Relaxed point defects in Au3Ag2Sc5O10 (C2/m)

Each is one defect in a periodic cell, named by the atoms that it adds and removes. Nearby atoms may have rearranged, and its site needn't be the most stable one. Unless it was free, the lattice is the bulk crystal's, which may come from another functional.

N in place of one O atom (Ag6Au9NO29Sc15, charge +1, atomic moments summing to 1.7 μB), loosely relaxed in r2SCAN:
60
Lattice="-7.4291 0 6.1465 -0.9312 -8.0472 -6.1501 0.9312 -8.0472 6.1501" pbc="T T T"
N -0.973 -8.05 -4.275
Sc -1.887 -9.707 -3.026
Sc -1.878 -6.39 -3.031
O -2.764 -8.044 -2.04
Au -2.777 -11.264 0.009
Ag -5.545 -9.692 -0.006
Ag -0.007 -9.677 -0.014
Au -2.774 -8.028 -0.007
Ag -5.541 -6.387 -0.005
Au -2.791 -4.797 0.01
Au -0.006 -3.268 0.001
O -5.581 -12.863 2.023
O -0.018 -12.848 2.039
O -2.79 -11.276 2.042
O -2.799 -8.044 2.022
O -2.791 -4.813 2.041
O -5.583 -3.231 2.021
O -0.019 -3.245 2.041
O -2.765 -14.482 2.099
O 0.016 -9.653 2.082
O -5.557 -9.641 2.089
O -5.555 -6.447 2.093
O 0.016 -6.437 2.083
O -2.772 -1.611 2.1
Sc -6.505 -11.236 3.043
Sc -6.505 -4.856 3.048
Sc -3.724 -12.902 3.066
Sc -0.925 -11.222 3.078
Sc -3.711 -9.667 3.071
Sc -6.463 -8.044 3.107
Sc -0.931 -8.046 3.059
Sc -3.708 -6.425 3.073
Sc -0.924 -4.87 3.083
Sc -3.727 -3.191 3.07
O -7.449 -9.642 4.035
O -7.445 -6.45 4.045
O -4.656 -14.486 4.051
O -7.419 -12.854 4.109
O -1.859 -12.842 4.126
O -4.647 -11.279 4.104
O -1.868 -9.642 4.056
O -4.628 -8.049 4.126
O -1.866 -6.45 4.06
O -4.65 -4.817 4.104
O -1.866 -3.257 4.125
O -7.421 -3.238 4.11
O -4.658 -1.605 4.052
Au -7.418 -12.824 6.147
Au -4.644 -11.28 6.136
Ag -7.413 -6.409 6.137
Au -4.659 -4.833 6.137
Ag -1.872 -9.697 6.152
Au -4.647 -8.058 6.152
Ag -1.855 -6.407 6.153
O -4.655 -8.049 8.175
Sc -5.57 -9.665 9.219
Sc -2.786 -8.045 9.219
Sc -5.568 -6.426 9.218
O -6.479 -8.045 10.259
Au -6.481 -8.044 12.28

N in place of one O atom (Ag6Au9NO29Sc15, atomic moments summing to 0.8 μB), loosely relaxed in r2SCAN:
60
Lattice="-7.4291 0 6.1465 -0.9312 -8.0472 -6.1501 0.9312 -8.0472 6.1501" pbc="T T T"
N -0.902 -8.046 -4.227
Sc -1.886 -9.658 -3.09
Sc -1.882 -6.433 -3.092
O -2.786 -8.043 -2.043
Au -0.003 -12.848 -0.013
Au -2.782 -11.267 -0.007
Ag -5.569 -9.682 -0.008
Ag -0.011 -9.68 -0.031
Au -2.786 -8.045 -0.013
Ag -5.56 -6.416 -0.008
Au -2.786 -4.813 -0.008
O -5.582 -12.86 2.024
O -0.013 -12.858 2.029
O -2.79 -11.282 2.031
O -2.797 -8.044 2.016
O -2.791 -4.803 2.03
O -5.582 -3.229 2.023
O -0.011 -3.23 2.029
O -2.798 -14.48 2.089
O -5.539 -9.66 2.087
O 0.01 -9.656 2.068
O -5.537 -6.427 2.087
O 0.01 -6.432 2.069
O -2.803 -1.607 2.09
Sc -3.724 -12.902 3.072
Sc -6.5 -11.233 3.051
Sc -0.928 -11.232 3.069
Sc -3.704 -9.66 3.07
Sc -6.464 -8.041 3.072
Sc -0.924 -8.045 3.051
Sc -3.703 -6.426 3.072
Sc -6.499 -4.854 3.052
Sc -0.929 -4.854 3.065
Sc -3.724 -3.188 3.072
O -4.67 -14.484 4.049
O -7.452 -9.643 4.018
O -1.856 -9.647 4.047
O -7.448 -6.442 4.021
O -1.854 -6.441 4.047
O -4.67 -1.605 4.049
O -7.425 -12.856 4.096
O -1.858 -12.856 4.103
O -4.643 -11.275 4.102
O -4.581 -8.044 4.121
O -4.643 -4.815 4.104
O -7.424 -3.233 4.097
O -1.86 -3.235 4.106
Au -7.42 -16.08 6.141
Au -4.649 -11.279 6.137
Ag -1.873 -9.687 6.142
Au -4.629 -8.047 6.144
Ag -7.423 -6.412 6.117
Ag -1.861 -6.404 6.142
Au -4.651 -4.818 6.139
Au -7.429 -3.241 6.134
O -4.661 -8.045 8.17
Sc -5.578 -9.66 9.206
Sc -2.797 -8.043 9.221
Sc -5.577 -6.428 9.206
O -6.487 -8.043 10.245

N in place of one O atom (Ag16Au24NO79Sc40, charge -1), relaxed in r2SCAN:
160
Lattice="1.8624 0 12.3001 10.2159 -8.0472 -6.1453 10.2159 8.0472 -6.1453" pbc="T T T"
N 20.418 0 -10.324
O 17.621 -1.617 -10.202
O 17.621 1.617 -10.202
Sc 16.726 0 -9.216
O 15.765 -1.604 -8.227
O 18.578 0 -8.175
O 15.766 1.603 -8.227
Au 18.566 0 -6.153
Au 13.004 -3.226 -6.139
Ag 10.216 -1.637 -6.135
Ag 15.793 -1.628 -6.135
Au 13.002 0 -6.138
Ag 10.216 1.637 -6.135
Ag 15.793 1.627 -6.135
Au 13.004 3.226 -6.139
O 10.22 -4.775 -4.114
O 7.421 -3.23 -4.103
O 13.005 -3.225 -4.102
O 7.415 0 -4.112
O 12.993 0 -4.108
O 18.56 0 -4.119
O 7.421 3.23 -4.103
O 13.005 3.225 -4.102
O 10.221 4.775 -4.114
O 10.23 -1.603 -4.041
O 15.806 -1.604 -4.042
O 10.23 1.603 -4.041
O 15.807 1.604 -4.042
Sc 9.31 -6.47 -3.146
Sc 6.509 -4.864 -3.055
Sc 12.071 -4.867 -3.07
Sc 9.287 -3.198 -3.053
Sc 14.863 -3.19 -3.064
Sc 6.5 -1.617 -3.068
Sc 12.075 -1.618 -3.067
Sc 17.656 -1.614 -3.069
Sc 9.289 0 -3.065
Sc 14.865 0 -3.061
Sc 20.446 0 -3.083
Sc 6.5 1.617 -3.068
Sc 12.075 1.618 -3.067
Sc 17.656 1.614 -3.069
Sc 9.287 3.198 -3.054
Sc 14.863 3.19 -3.065
Sc 6.509 4.863 -3.053
Sc 12.071 4.867 -3.069
Sc 9.31 6.47 -3.146
O 11.136 -6.43 -2.093
O 8.342 -1.6 -2.084
O 13.923 -1.604 -2.082
O 19.5 -1.602 -2.094
O 8.342 1.6 -2.084
O 13.923 1.604 -2.082
O 19.5 1.601 -2.093
O 11.136 6.43 -2.093
O 8.356 -4.8 -2.03
O 13.942 -4.807 -2.027
O 5.57 -3.227 -2.029
O 11.158 -3.227 -2.026
O 16.731 -3.23 -2.026
O 5.584 0 -2.025
O 11.163 0 -2.018
O 16.741 0 -2.019
O 5.57 3.226 -2.029
O 11.157 3.226 -2.025
O 16.731 3.229 -2.026
O 8.357 4.799 -2.03
O 13.942 4.806 -2.027
Ag 11.142 -6.413 -0.011
Au 8.357 -4.809 0.002
Au 13.935 -4.81 0.008
Au 5.57 -3.228 0.01
Au 11.15 -3.223 0.01
Au 16.723 -3.227 0.013
Ag 2.753 -1.617 -0.001
Ag 8.358 -1.632 0.009
Ag 13.937 -1.63 0.012
Ag 19.537 -1.614 0.004
Au 5.575 -0.001 0.006
Au 11.148 0 0.012
Au 16.72 0 0.012
Ag 2.755 1.618 -0.001
Ag 8.358 1.631 0.009
Ag 13.936 1.63 0.012
Ag 19.538 1.612 0.004
Au 5.57 3.227 0.01
Au 11.149 3.222 0.01
Au 16.723 3.227 0.014
Au 8.357 4.808 0.001
Au 13.936 4.81 0.008
Ag 11.14 6.413 -0.011
O 8.357 -4.812 2.043
O 13.93 -4.807 2.044
O 5.575 -3.235 2.048
O 11.143 -3.228 2.048
O 5.567 0 2.035
O 11.133 0 2.042
O 16.698 0 2.041
O 5.575 3.235 2.048
O 11.143 3.227 2.048
O 8.357 4.812 2.043
O 13.931 4.807 2.044
O 11.158 -6.43 2.08
O 16.713 -3.235 2.052
O 2.825 -1.631 2.091
O 8.379 -1.606 2.103
O 13.945 -1.604 2.106
O 2.825 1.63 2.091
O 8.379 1.606 2.103
O 13.945 1.604 2.106
O 16.713 3.235 2.052
O 11.158 6.43 2.08
Sc 1.809 0 3.003
Sc 13.002 -6.439 3.072
Sc 10.221 -4.862 3.076
Sc 15.791 -4.859 3.085
Sc 7.433 -3.19 3.082
Sc 13.006 -3.19 3.086
Sc 4.637 -1.61 3.089
Sc 10.22 -1.617 3.088
Sc 15.796 -1.616 3.085
Sc 7.431 0 3.081
Sc 13.005 0 3.089
Sc 4.637 1.61 3.09
Sc 10.219 1.617 3.088
Sc 15.796 1.616 3.086
Sc 7.433 3.189 3.081
Sc 13.006 3.189 3.085
Sc 10.221 4.861 3.077
Sc 15.791 4.859 3.086
Sc 13.002 6.438 3.071
O 12.082 -4.817 4.111
O 9.298 -3.236 4.12
O 14.867 -3.233 4.122
O 6.499 -1.607 4.063
O 12.064 -1.606 4.069
O 3.747 0 4.119
O 9.306 0 4.129
O 14.875 0 4.132
O 6.499 1.607 4.062
O 12.064 1.606 4.069
O 9.298 3.236 4.12
O 14.867 3.232 4.122
O 12.082 4.817 4.11
Au 3.735 0 6.141
Au 12.074 8.047 6.145
Au 12.08 -4.804 6.151
Au 9.291 -3.23 6.159
Ag 6.506 -1.633 6.156
Au 9.292 0 6.159
Ag 6.507 1.632 6.156
Au 9.29 3.23 6.16
Au 12.081 4.803 6.15
O 3.716 0 8.169
O 6.518 -1.606 8.25
O 6.518 1.606 8.25
Sc 5.573 0 9.231
O 4.629 -1.606 10.203
O 1.875 0 10.217
O 4.629 1.605 10.203
